Relaxed structures: I4/mcm CoSn2(110) on Fm-3m Al(100)

5 cells of CoSn2(110) on 15 of Al(100), with [1-10] along [01-2]; the film is strained by +0.0% and −1.5% in the plane and +0.6% along its normal. The learned potential PET-MAD placed the film on the substrate, for up to three pairs of terminations. DFT then relaxed up to 6 Å on each side of the interface, with the rest of the substrate held and the rest of the film rigid, and the same atoms of each slab alone.

The interface (90 Al, 30 Co and 60 Sn atoms), relaxed in r2SCAN+rVV10:
180
Lattice="2.8127 8.4381 0 -14.0635 0 0 0 0 38.4" pbc="T T F"
Al -12.659 1.403 7.293
Al -9.847 1.403 7.293
Al -7.034 1.403 7.293
Al -4.221 1.403 7.293
Al -1.409 1.403 7.293
Al -9.847 4.216 7.293
Al -7.034 4.216 7.293
Al -4.221 4.216 7.293
Al -1.409 4.216 7.293
Al 1.404 4.216 7.293
Al -9.847 7.028 7.293
Al -7.034 7.028 7.293
Al -4.221 7.028 7.293
Al -1.409 7.028 7.293
Al 1.404 7.028 7.293
Al -11.253 2.811 9.323
Al -8.441 2.811 9.323
Al -5.628 2.811 9.323
Al -2.815 2.811 9.323
Al -0.002 2.811 9.323
Al -11.253 5.624 9.323
Al -8.441 5.624 9.323
Al -5.628 5.624 9.323
Al -2.815 5.624 9.323
Al -0.002 5.624 9.323
Al -8.441 8.436 9.323
Al -5.628 8.436 9.323
Al -2.815 8.436 9.323
Al -0.002 8.436 9.323
Al 2.81 8.436 9.323
Al -12.657 1.406 11.337
Al -9.845 1.406 11.337
Al -7.032 1.406 11.337
Al -4.219 1.406 11.337
Al -1.407 1.406 11.337
Al -9.845 4.219 11.337
Al -7.032 4.219 11.337
Al -4.219 4.219 11.337
Al -1.407 4.219 11.337
Al 1.406 4.219 11.337
Al -9.845 7.032 11.337
Al -7.032 7.032 11.337
Al -4.219 7.032 11.337
Al -1.407 7.032 11.337
Al 1.406 7.032 11.337
Al -8.457 0.016 13.248
Al -2.794 5.623 13.242
Al -5.589 0.04 13.267
Al -11.266 2.813 13.339
Al -8.434 2.833 13.323
Al -2.815 2.788 13.315
Al 0.004 2.8 13.346
Al -5.683 5.594 13.284
Al 0.034 5.676 13.314
Al -8.452 8.396 13.321
Al -5.637 2.82 13.363
Al -8.424 5.634 13.411
Al -11.189 5.655 13.365
Al -0.001 8.405 13.369
Al 2.781 8.361 13.361
Al -4.211 7.042 14.971
Al -9.788 1.325 15.241
Al -1.442 4.334 15.198
Al -12.689 1.177 15.257
Al -1.469 1.327 15.306
Al -7.106 1.492 15.323
Al -9.727 4.183 15.342
Al -4.187 4.215 15.281
Al 1.444 4.443 15.261
Al -4.284 1.378 15.353
Al -1.377 7.023 15.441
Al -7.08 7.067 15.42
Al -6.955 4.213 15.539
Al -9.864 6.901 15.738
Al 1.428 7.102 15.885
Al -11.284 2.682 16.838
Al 0.037 2.948 16.817
Al -5.28 5.856 16.995
Al -3.252 8.284 16.993
Al -2.698 2.942 17.119
Al -8.68 0.003 17.645
Al -2.721 5.69 17.608
Al -5.134 2.644 17.682
Al -1.929 0.573 17.948
Al -7.722 2.649 17.868
Al -13.173 0.888 18.037
Al -9.462 4.793 18.007
Al -8.39 7.439 18.039
Al -12.332 4.675 18.066
Al -0.234 6.499 18.056
Co -4.319 6.994 18.941
Sn -11.341 6.992 19.144
Sn -10.307 1.895 19.2
Sn -1.121 3.69 19.243
Sn -6.518 5.223 19.203
Sn -5.063 0.273 19.35
Co -3.195 2.085 19.472
Co -6.845 7.796 19.945
Co -0.668 1.071 20.035
Co -5.847 2.76 19.992
Co -8.415 3.621 19.986
Co -10.874 4.508 20.042
Co -1.841 6.192 19.958
Co -12.187 0.184 20.069
Co 0.691 5.361 20.096
Sn -3.84 4.517 20.431
Sn -7.737 1.022 20.561
Sn -12.766 2.761 20.703
Sn 0.217 7.865 20.711
Sn -8.896 6.146 20.76
Sn -10.711 0.522 22.234
Sn -4.746 1.713 22.201
Sn -1.751 2.234 22.183
Sn -9.823 3.317 22.229
Sn -6.834 3.888 22.201
Sn -0.83 5.033 22.228
Sn -11.866 5.61 22.249
Sn -5.879 6.713 22.207
Sn -2.853 7.256 22.225
Sn -10.922 8.404 22.239
Sn -7.74 1.088 23.644
Sn -3.81 4.473 23.614
Sn -12.814 2.78 23.676
Sn -8.854 6.153 23.705
Sn 0.118 7.855 23.691
Co -12.246 0.25 24.438
Co -0.714 1.095 24.445
Co -3.245 1.938 24.438
Co -5.777 2.782 24.445
Co -8.308 3.626 24.438
Co -10.84 4.47 24.445
Co 0.692 5.313 24.438
Co -1.839 6.157 24.445
Co -4.37 7.001 24.438
Co -6.902 7.845 24.445
Sn -5.213 0.251 25.192
Sn -10.276 1.938 25.192
Sn -1.275 3.626 25.192
Sn -6.338 5.314 25.192
Sn -11.401 7.001 25.192
Sn -2.219 0.798 26.662
Sn -13.27 1.395 26.662
Sn -7.282 2.486 26.662
Sn -4.27 3.083 26.662
Sn -12.345 4.173 26.662
Sn -9.333 4.77 26.662
Sn -3.344 5.861 26.662
Sn -0.332 6.458 26.662
Sn -8.407 7.548 26.662
Sn -5.395 8.146 26.662
Sn -5.213 0.25 28.178
Sn -10.276 1.938 28.178
Sn -1.276 3.625 28.178
Sn -6.338 5.313 28.178
Sn -11.401 7.001 28.178
Co -12.244 0.251 28.814
Co -0.713 1.096 28.818
Co -3.244 1.939 28.814
Co -5.776 2.783 28.818
Co -8.306 3.626 28.814
Co -10.839 4.471 28.818
Co 0.694 5.314 28.814
Co -1.838 6.159 28.818
Co -4.369 7.002 28.814
Co -6.901 7.846 28.818
Sn -7.744 1.094 29.718
Sn -12.807 2.782 29.718
Sn -3.806 4.47 29.718
Sn -8.869 6.157 29.718
Sn 0.132 7.845 29.718
Sn -13.728 0.014 31.137
Sn -10.759 0.485 31.145
Sn -4.727 1.702 31.137
Sn -1.759 2.173 31.145
Sn -9.79 3.39 31.137
Sn -6.822 3.86 31.145
Sn -0.789 5.077 31.137
Sn -11.884 5.548 31.145
Sn -5.852 6.765 31.137
Sn -2.884 7.236 31.145

The strained slab of I4/mcm CoSn2(110) alone (30 Co and 60 Sn atoms), relaxed in r2SCAN+rVV10:
90
Lattice="2.8127 8.4381 0 -14.0635 0 0 0 0 25.6" pbc="T T F"
Sn -5.21 0.245 6.833
Sn -10.273 1.933 6.833
Sn -1.273 3.62 6.833
Sn -6.335 5.308 6.833
Sn -11.398 6.996 6.833
Co -12.241 0.243 7.802
Co -0.709 1.087 7.803
Co -3.241 1.93 7.802
Co -5.772 2.774 7.803
Co -8.304 3.618 7.802
Co -10.835 4.462 7.803
Co 0.697 5.306 7.802
Co -1.834 6.149 7.803
Co -4.366 6.993 7.802
Co -6.897 7.837 7.803
Sn -7.742 1.087 8.135
Sn -12.805 2.775 8.135
Sn -3.804 4.462 8.135
Sn -8.867 6.15 8.135
Sn 0.134 7.838 8.135
Sn -10.738 0.536 9.871
Sn -4.744 1.642 9.871
Sn -1.737 2.223 9.871
Sn -9.807 3.329 9.871
Sn -6.8 3.911 9.871
Sn -0.806 5.017 9.871
Sn -11.863 5.599 9.871
Sn -5.869 6.704 9.871
Sn -2.863 7.286 9.871
Sn -10.932 8.392 9.871
Sn -7.742 1.088 11.245
Sn -12.804 2.776 11.245
Sn -3.804 4.463 11.245
Sn -8.866 6.151 11.245
Sn 0.134 7.838 11.245
Co -12.243 0.244 12.061
Co -0.711 1.088 12.067
Co -3.242 1.931 12.061
Co -5.774 2.776 12.067
Co -8.305 3.619 12.061
Co -10.836 4.463 12.067
Co 0.695 5.306 12.061
Co -1.836 6.151 12.067
Co -4.367 6.994 12.061
Co -6.899 7.838 12.067
Sn -5.21 0.244 12.814
Sn -10.273 1.932 12.814
Sn -1.272 3.619 12.814
Sn -6.335 5.307 12.814
Sn -11.398 6.995 12.814
Sn -2.216 0.791 14.284
Sn -13.267 1.389 14.284
Sn -7.279 2.479 14.284
Sn -4.267 3.076 14.284
Sn -12.342 4.167 14.284
Sn -9.33 4.764 14.284
Sn -3.341 5.854 14.284
Sn -0.329 6.451 14.284
Sn -8.404 7.542 14.284
Sn -5.392 8.139 14.284
Sn -5.21 0.244 15.801
Sn -10.273 1.931 15.801
Sn -1.272 3.619 15.801
Sn -6.335 5.306 15.801
Sn -11.398 6.994 15.801
Co -12.241 0.245 16.437
Co -0.71 1.089 16.441
Co -3.24 1.932 16.437
Co -5.773 2.777 16.441
Co -8.303 3.62 16.437
Co -10.835 4.464 16.441
Co 0.697 5.307 16.437
Co -1.835 6.152 16.441
Co -4.365 6.995 16.437
Co -6.898 7.84 16.441
Sn -7.741 1.088 17.341
Sn -12.803 2.775 17.341
Sn -3.803 4.463 17.341
Sn -8.866 6.151 17.341
Sn 0.135 7.838 17.341
Sn -13.725 0.008 18.76
Sn -10.756 0.479 18.767
Sn -4.724 1.695 18.76
Sn -1.756 2.166 18.767
Sn -9.787 3.383 18.76
Sn -6.818 3.854 18.767
Sn -0.786 5.071 18.76
Sn -11.881 5.542 18.767
Sn -5.849 6.758 18.76
Sn -2.881 7.229 18.767

The interface (90 Al, 30 Co and 60 Sn atoms), relaxed in r2SCAN+rVV10:
180
Lattice="2.8127 8.4381 0 -14.0635 0 0 0 0 38.4" pbc="T T F"
Al -12.659 1.403 6.613
Al -9.847 1.403 6.613
Al -7.034 1.403 6.613
Al -4.221 1.403 6.613
Al -1.409 1.403 6.613
Al -9.847 4.216 6.613
Al -7.034 4.216 6.613
Al -4.221 4.216 6.613
Al -1.409 4.216 6.613
Al 1.404 4.216 6.613
Al -9.847 7.028 6.613
Al -7.034 7.028 6.613
Al -4.221 7.028 6.613
Al -1.409 7.028 6.613
Al 1.404 7.028 6.613
Al -11.253 2.811 8.643
Al -8.441 2.811 8.643
Al -5.628 2.811 8.643
Al -2.815 2.811 8.643
Al -0.002 2.811 8.643
Al -11.253 5.624 8.643
Al -8.441 5.624 8.643
Al -5.628 5.624 8.643
Al -2.815 5.624 8.643
Al -0.002 5.624 8.643
Al -8.441 8.436 8.643
Al -5.628 8.436 8.643
Al -2.815 8.436 8.643
Al -0.002 8.436 8.643
Al 2.81 8.436 8.643
Al -12.657 1.406 10.657
Al -9.845 1.406 10.657
Al -7.032 1.406 10.657
Al -4.219 1.406 10.657
Al -1.407 1.406 10.657
Al -9.845 4.219 10.657
Al -7.032 4.219 10.657
Al -4.219 4.219 10.657
Al -1.407 4.219 10.657
Al 1.406 4.219 10.657
Al -9.845 7.032 10.657
Al -7.032 7.032 10.657
Al -4.219 7.032 10.657
Al -1.407 7.032 10.657
Al 1.406 7.032 10.657
Al -5.632 0.001 12.645
Al -8.453 2.816 12.64
Al -5.631 2.81 12.65
Al -2.811 2.812 12.646
Al 0.01 2.824 12.65
Al -5.629 5.626 12.637
Al -2.806 5.613 12.644
Al -8.439 0.001 12.663
Al -11.252 2.809 12.662
Al -11.247 5.612 12.673
Al -8.447 5.628 12.653
Al 0.006 5.622 12.665
Al -11.239 8.432 12.662
Al -8.438 8.434 12.656
Al 0.004 8.434 12.654
Al -7.033 1.404 14.638
Al -4.238 1.423 14.626
Al -1.381 1.409 14.61
Al -7.049 4.216 14.601
Al -4.186 4.212 14.637
Al -7.044 7.029 14.644
Al -4.234 7.01 14.646
Al -1.438 7.021 14.632
Al 1.428 7.022 14.645
Al -12.649 1.397 14.681
Al -9.815 1.418 14.65
Al -12.665 4.186 14.673
Al -9.853 4.226 14.688
Al -1.393 4.204 14.676
Al -9.837 7.034 14.67
Al -2.793 0.045 16.421
Al -5.673 2.858 16.544
Al -11.221 0.021 16.632
Al -11.219 2.748 16.631
Al -8.36 5.563 16.624
Al -5.6 5.595 16.564
Al -0.035 5.634 16.563
Al -5.62 8.426 16.604
Al -2.833 8.419 16.608
Al -0.067 2.668 16.699
Al -8.44 2.821 16.66
Al -2.797 2.819 16.654
Al -2.809 5.637 16.662
Al -11.265 5.661 16.658
Al -11.235 8.41 16.702
Sn 1.256 4.155 18.665
Sn -9.597 6.942 18.829
Sn -5.147 1.636 18.947
Sn -6.393 6.836 18.938
Sn -4.248 4.474 19.006
Sn 0.148 8.213 19.045
Sn -8.216 1.183 19.119
Sn -9.79 3.956 19.154
Sn -1.303 5.745 19.201
Sn 0.338 1.582 19.944
Co -11.733 3.314 20.836
Co -0.159 4.11 20.855
Co -5.277 5.803 20.936
Co -7.897 6.666 20.892
Co -4.065 0.729 20.978
Co -6.616 1.585 20.982
Co -9.134 2.489 21.011
Co -2.787 5.018 20.987
Co -10.284 7.755 21.033
Co -1.448 0.132 21.082
Sn -10.975 0.785 21.193
Sn -7.158 4.123 21.197
Sn -3.336 7.525 21.215
Sn -2.292 2.569 21.25
Sn 1.844 5.969 21.277
Sn -6.305 7.009 22.949
Sn -8.136 1.319 23.035
Sn -5.107 1.934 23.001
Sn 0.877 3.083 23.007
Sn -10.212 3.659 22.978
Sn -4.248 4.718 23.039
Sn -1.18 5.323 22.956
Sn -9.313 6.409 22.999
Sn -0.233 8.068 23.018
Sn -0.018 0.343 23.14
Sn -11.136 0.813 24.48
Sn -2.135 2.5 24.48
Sn -7.198 4.188 24.48
Sn 1.803 5.875 24.48
Sn -3.26 7.563 24.48
Co -4.105 0.813 25.236
Co -6.636 1.657 25.229
Co -9.168 2.501 25.236
Co -11.699 3.344 25.229
Co -0.167 4.188 25.236
Co -2.699 5.032 25.229
Co -5.23 5.876 25.236
Co -7.761 6.719 25.229
Co -10.293 7.564 25.236
Co 1.239 8.407 25.229
Sn 0.396 1.657 25.983
Sn -4.666 3.345 25.983
Sn -9.729 5.032 25.983
Sn -0.729 6.72 25.983
Sn -5.792 8.408 25.983
Sn -5.614 0.503 27.426
Sn -2.594 1.125 27.447
Sn -10.677 2.191 27.426
Sn -7.657 2.813 27.447
Sn -1.677 3.878 27.426
Sn 1.344 4.501 27.447
Sn -6.739 5.566 27.426
Sn -3.719 6.188 27.447
Sn 2.261 7.253 27.426
Sn -8.782 7.876 27.447
Sn 0.386 1.62 29.213
Sn -4.677 3.307 29.213
Sn -9.74 4.995 29.213
Sn -0.739 6.682 29.213
Sn -5.802 8.37 29.213
Co -4.093 0.796 29.496
Co -6.653 1.651 29.493
Co -9.156 2.484 29.496
Co -11.716 3.339 29.493
Co -0.155 4.171 29.496
Co -2.715 5.027 29.493
Co -5.218 5.859 29.496
Co -7.778 6.714 29.493
Co -10.281 7.546 29.496
Co 1.223 8.402 29.493
Sn -10.941 1.391 30.922
Sn -1.94 3.079 30.922
Sn -7.003 4.767 30.922
Sn 1.997 6.454 30.922
Sn -3.066 8.142 30.922
Sn -2.811 0.455 31.789
Sn -7.874 2.143 31.789
Sn 1.127 3.83 31.789
Sn -3.936 5.518 31.789
Sn -8.999 7.205 31.789

The strained slab of I4/mcm CoSn2(110) alone (30 Co and 60 Sn atoms), relaxed in r2SCAN+rVV10:
90
Lattice="2.8127 8.4381 0 -14.0635 0 0 0 0 26.88" pbc="T T F"
Sn 1.083 3.65 6.591
Sn -5.59 1.193 6.784
Sn -6.313 6.178 6.829
Sn -9.204 6.628 7.276
Sn -0.232 8.176 7.346
Sn -1.158 5.416 7.449
Sn -10.13 3.876 7.522
Sn -8.469 0.242 8.079
Sn 0.328 1.44 8.125
Sn -4.659 3.536 8.177
Co -1.498 0.024 9.235
Co -4.162 0.974 9.234
Co -6.611 1.706 9.204
Co -9.152 2.401 9.249
Co -11.845 3.255 9.235
Co -0.099 4.025 9.242
Co -2.796 4.943 9.233
Co -5.231 5.875 9.204
Co -7.61 6.813 9.241
Co -10.305 7.649 9.23
Sn 1.796 5.878 9.345
Sn -7.347 4.235 9.517
Sn -3.136 7.513 9.471
Sn -11.128 0.815 9.662
Sn -2.124 2.493 9.672
Sn -10.227 3.658 11.243
Sn -1.164 5.326 11.225
Sn -9.25 6.402 11.232
Sn -0.289 8.096 11.229
Sn -8.111 1.352 11.346
Sn -5.156 1.974 11.348
Sn -6.203 7.021 11.341
Sn -0.069 0.24 11.379
Sn 0.852 3.017 11.386
Sn -4.224 4.736 11.359
Sn -11.135 0.805 12.778
Sn -2.135 2.493 12.778
Sn -7.197 4.18 12.778
Sn 1.803 5.868 12.778
Sn -3.26 7.556 12.778
Co -4.105 0.806 13.534
Co -6.636 1.649 13.527
Co -9.167 2.493 13.534
Co -11.699 3.337 13.527
Co -0.167 4.181 13.534
Co -2.698 5.024 13.527
Co -5.23 5.869 13.534
Co -7.761 6.712 13.527
Co -10.293 7.556 13.534
Co 1.239 8.399 13.527
Sn 0.397 1.649 14.281
Sn -4.666 3.337 14.281
Sn -9.729 5.025 14.281
Sn -0.728 6.712 14.281
Sn -5.791 8.4 14.281
Sn -5.614 0.495 15.723
Sn -2.594 1.118 15.744
Sn -10.677 2.183 15.723
Sn -7.657 2.806 15.744
Sn -1.676 3.871 15.723
Sn 1.344 4.493 15.744
Sn -6.739 5.558 15.723
Sn -3.719 6.181 15.744
Sn 2.262 7.246 15.723
Sn -8.782 7.869 15.744
Sn 0.386 1.612 17.511
Sn -4.677 3.3 17.511
Sn -9.74 4.987 17.511
Sn -0.739 6.675 17.511
Sn -5.802 8.363 17.511
Co -4.093 0.788 17.794
Co -6.653 1.644 17.791
Co -9.156 2.476 17.794
Co -11.715 3.332 17.791
Co -0.155 4.164 17.794
Co -2.715 5.019 17.791
Co -5.218 5.851 17.794
Co -7.778 6.707 17.791
Co -10.281 7.539 17.794
Co 1.223 8.394 17.791
Sn -10.941 1.384 19.22
Sn -1.94 3.071 19.22
Sn -7.003 4.759 19.22
Sn 1.998 6.447 19.22
Sn -3.065 8.134 19.22
Sn -2.811 0.447 20.087
Sn -7.874 2.135 20.087
Sn 1.127 3.823 20.087
Sn -3.936 5.51 20.087
Sn -8.999 7.198 20.087

The interface (90 Al, 30 Co and 60 Sn atoms), relaxed in r2SCAN+rVV10:
180
Lattice="2.8127 8.4381 0 -14.0635 0 0 0 0 38.4" pbc="T T F"
Al -12.659 1.403 7.016
Al -9.847 1.403 7.016
Al -7.034 1.403 7.016
Al -4.221 1.403 7.016
Al -1.409 1.403 7.016
Al -9.847 4.216 7.016
Al -7.034 4.216 7.016
Al -4.221 4.216 7.016
Al -1.409 4.216 7.016
Al 1.404 4.216 7.016
Al -9.847 7.028 7.016
Al -7.034 7.028 7.016
Al -4.221 7.028 7.016
Al -1.409 7.028 7.016
Al 1.404 7.028 7.016
Al -11.253 2.811 9.046
Al -8.441 2.811 9.046
Al -5.628 2.811 9.046
Al -2.815 2.811 9.046
Al -0.002 2.811 9.046
Al -11.253 5.624 9.046
Al -8.441 5.624 9.046
Al -5.628 5.624 9.046
Al -2.815 5.624 9.046
Al -0.002 5.624 9.046
Al -8.441 8.436 9.046
Al -5.628 8.436 9.046
Al -2.815 8.436 9.046
Al -0.002 8.436 9.046
Al 2.81 8.436 9.046
Al -12.657 1.406 11.06
Al -9.845 1.406 11.06
Al -7.032 1.406 11.06
Al -4.219 1.406 11.06
Al -1.407 1.406 11.06
Al -9.845 4.219 11.06
Al -7.032 4.219 11.06
Al -4.219 4.219 11.06
Al -1.407 4.219 11.06
Al 1.406 4.219 11.06
Al -9.845 7.032 11.06
Al -7.032 7.032 11.06
Al -4.219 7.032 11.06
Al -1.407 7.032 11.06
Al 1.406 7.032 11.06
Al -0.015 0.004 13.043
Al -8.424 2.808 13.046
Al -0.001 8.435 13.049
Al -11.25 0.001 13.053
Al -11.252 2.812 13.055
Al -5.623 2.813 13.051
Al -2.81 2.816 13.057
Al -0.005 2.813 13.056
Al -11.261 5.625 13.059
Al -8.429 5.625 13.059
Al -5.616 5.621 13.059
Al -2.812 5.624 13.074
Al -0.009 5.629 13.059
Al -5.619 8.435 13.058
Al -2.814 8.431 13.056
Al -4.218 1.403 14.999
Al -9.843 4.202 15.018
Al -9.846 7.044 15.011
Al -12.676 1.406 15.053
Al -9.829 1.403 15.054
Al -7.034 1.412 15.069
Al -1.404 1.395 15.067
Al -7.018 4.218 15.069
Al -4.227 4.236 15.079
Al -1.421 4.192 15.091
Al 1.383 4.214 15.063
Al -7.007 7.035 15.059
Al -1.395 7.016 15.084
Al 1.394 7.03 15.072
Al -4.201 7.056 15.1
Al -11.244 5.642 16.93
Al -8.436 5.612 16.914
Al -11.261 0.003 16.962
Al -2.814 0.024 16.977
Al -11.246 2.809 16.959
Al -5.624 2.793 16.962
Al -2.861 2.774 17.047
Al -2.811 5.617 17.018
Al -8.427 0.007 17.068
Al -5.568 0.029 17.063
Al -8.506 2.829 17.072
Al -0.016 2.806 17.071
Al -0.016 5.573 17.124
Al -5.602 5.671 17.134
Al -11.185 8.407 17.067
Sn -7.203 0.819 19.541
Sn -1.224 1.805 19.512
Sn 0.667 7.395 19.541
Sn -10.194 0.168 19.59
Sn -12.284 2.42 19.58
Sn -6.28 3.639 19.559
Sn -3.276 4.099 19.578
Sn -11.311 5.192 19.626
Sn -8.349 5.841 19.63
Sn -2.337 6.98 19.576
Sn -9.274 2.988 20.95
Sn -0.282 4.652 20.948
Sn -5.325 6.394 20.943
Sn -4.209 1.308 21.019
Sn -10.401 8.055 20.95
Co -8.709 0.468 21.798
Co -11.242 1.305 21.794
Co 0.286 2.137 21.789
Co -2.228 2.987 21.78
Co -4.767 3.838 21.786
Co -7.297 4.685 21.79
Co -9.834 5.526 21.819
Co 1.687 6.357 21.78
Co -0.84 7.212 21.784
Co -3.379 8.063 21.786
Sn -1.669 0.45 22.514
Sn -6.753 2.159 22.522
Sn -11.807 3.828 22.53
Sn -2.804 5.525 22.517
Sn -7.863 7.217 22.533
Sn -12.748 1.01 24.005
Sn -9.737 1.599 24.008
Sn -3.744 2.705 24.006
Sn -0.738 3.282 24.003
Sn -8.807 4.389 24.012
Sn -5.798 4.974 24.004
Sn 0.191 6.072 24.002
Sn -10.866 6.657 24.01
Sn -4.87 7.764 24.006
Sn -1.863 8.344 24.006
Sn -1.678 0.46 25.486
Sn -6.741 2.148 25.486
Sn -11.804 3.835 25.486
Sn -2.804 5.523 25.486
Sn -7.866 7.211 25.486
Co -8.711 0.461 26.241
Co -11.243 1.304 26.235
Co 0.289 2.148 26.241
Co -2.242 2.992 26.235
Co -4.773 3.836 26.241
Co -7.305 4.679 26.235
Co -9.836 5.524 26.241
Co 1.696 6.367 26.235
Co -0.836 7.211 26.241
Co -3.367 8.055 26.235
Sn -4.21 1.305 27.053
Sn -9.273 2.993 27.053
Sn -0.272 4.68 27.053
Sn -5.335 6.368 27.053
Sn -10.398 8.055 27.053
Sn -10.213 0.171 28.43
Sn -7.206 0.753 28.429
Sn -1.213 1.859 28.43
Sn -12.269 2.44 28.429
Sn -6.275 3.546 28.43
Sn -3.268 4.128 28.429
Sn -11.338 5.234 28.43
Sn -8.331 5.816 28.429
Sn -2.338 6.921 28.43
Sn 0.67 7.503 28.429
Sn -4.211 1.304 30.164
Sn -9.274 2.991 30.164
Sn -0.273 4.679 30.164
Sn -5.336 6.366 30.164
Sn -10.399 8.054 30.164
Co -8.708 0.46 30.499
Co -11.242 1.304 30.497
Co 0.292 2.147 30.499
Co -2.241 2.991 30.497
Co -4.771 3.835 30.499
Co -7.304 4.679 30.497
Co -9.834 5.523 30.499
Co 1.696 6.366 30.497
Co -0.833 7.21 30.499
Co -3.366 8.054 30.497
Sn -1.683 0.464 31.468
Sn -6.746 2.151 31.468
Sn -11.808 3.839 31.468
Sn -2.808 5.527 31.468
Sn -7.871 7.214 31.468

The strained slab of I4/mcm CoSn2(110) alone (30 Co and 60 Sn atoms), relaxed in r2SCAN+rVV10:
90
Lattice="2.8127 8.4381 0 -14.0635 0 0 0 0 25.6" pbc="T T F"
Sn -10.194 0.218 6.78
Sn -7.226 0.698 6.779
Sn -1.193 1.906 6.78
Sn -12.288 2.385 6.779
Sn -6.256 3.594 6.78
Sn -3.288 4.073 6.779
Sn -11.319 5.281 6.78
Sn -8.351 5.761 6.779
Sn -2.318 6.969 6.78
Sn 0.65 7.448 6.779
Sn -4.209 1.302 8.251
Sn -9.272 2.989 8.251
Sn -0.272 4.677 8.251
Sn -5.334 6.365 8.251
Sn -10.397 8.052 8.251
Co -8.71 0.458 9.114
Co -11.241 1.302 9.109
Co 0.291 2.146 9.114
Co -2.24 2.99 9.109
Co -4.772 3.833 9.114
Co -7.303 4.677 9.109
Co -9.834 5.521 9.114
Co 1.698 6.365 9.109
Co -0.834 7.208 9.114
Co -3.365 8.052 9.109
Sn -1.678 0.458 9.731
Sn -6.741 2.146 9.731
Sn -11.803 3.833 9.731
Sn -2.803 5.521 9.731
Sn -7.866 7.208 9.731
Sn -12.745 1.006 11.3
Sn -9.737 1.597 11.3
Sn -3.744 2.694 11.3
Sn -0.736 3.284 11.3
Sn -8.807 4.382 11.3
Sn -5.799 4.972 11.3
Sn 0.193 6.069 11.3
Sn -10.862 6.66 11.3
Sn -4.869 7.757 11.3
Sn -1.861 8.347 11.3
Sn -1.677 0.457 12.78
Sn -6.74 2.145 12.78
Sn -11.803 3.833 12.78
Sn -2.802 5.52 12.78
Sn -7.865 7.208 12.78
Co -8.71 0.458 13.535
Co -11.242 1.301 13.529
Co 0.29 2.146 13.535
Co -2.241 2.989 13.529
Co -4.772 3.833 13.535
Co -7.304 4.676 13.529
Co -9.835 5.521 13.535
Co 1.697 6.364 13.529
Co -0.835 7.208 13.535
Co -3.366 8.052 13.529
Sn -4.209 1.302 14.347
Sn -9.272 2.99 14.347
Sn -0.271 4.677 14.347
Sn -5.334 6.365 14.347
Sn -10.397 8.053 14.347
Sn -10.212 0.168 15.723
Sn -7.205 0.75 15.723
Sn -1.212 1.856 15.723
Sn -12.268 2.437 15.723
Sn -6.274 3.543 15.723
Sn -3.267 4.125 15.723
Sn -11.337 5.231 15.723
Sn -8.33 5.813 15.723
Sn -2.337 6.919 15.723
Sn 0.671 7.5 15.723
Sn -4.21 1.301 17.458
Sn -9.273 2.988 17.458
Sn -0.272 4.676 17.458
Sn -5.335 6.364 17.458
Sn -10.398 8.051 17.458
Co -8.707 0.457 17.792
Co -11.241 1.301 17.791
Co 0.293 2.145 17.792
Co -2.24 2.988 17.791
Co -4.77 3.832 17.792
Co -7.303 4.676 17.791
Co -9.833 5.52 17.792
Co 1.697 6.364 17.791
Co -0.832 7.207 17.792
Co -3.365 8.051 17.791
Sn -1.682 0.461 18.762
Sn -6.745 2.148 18.762
Sn -11.807 3.836 18.762
Sn -2.807 5.524 18.762
Sn -7.87 7.211 18.762
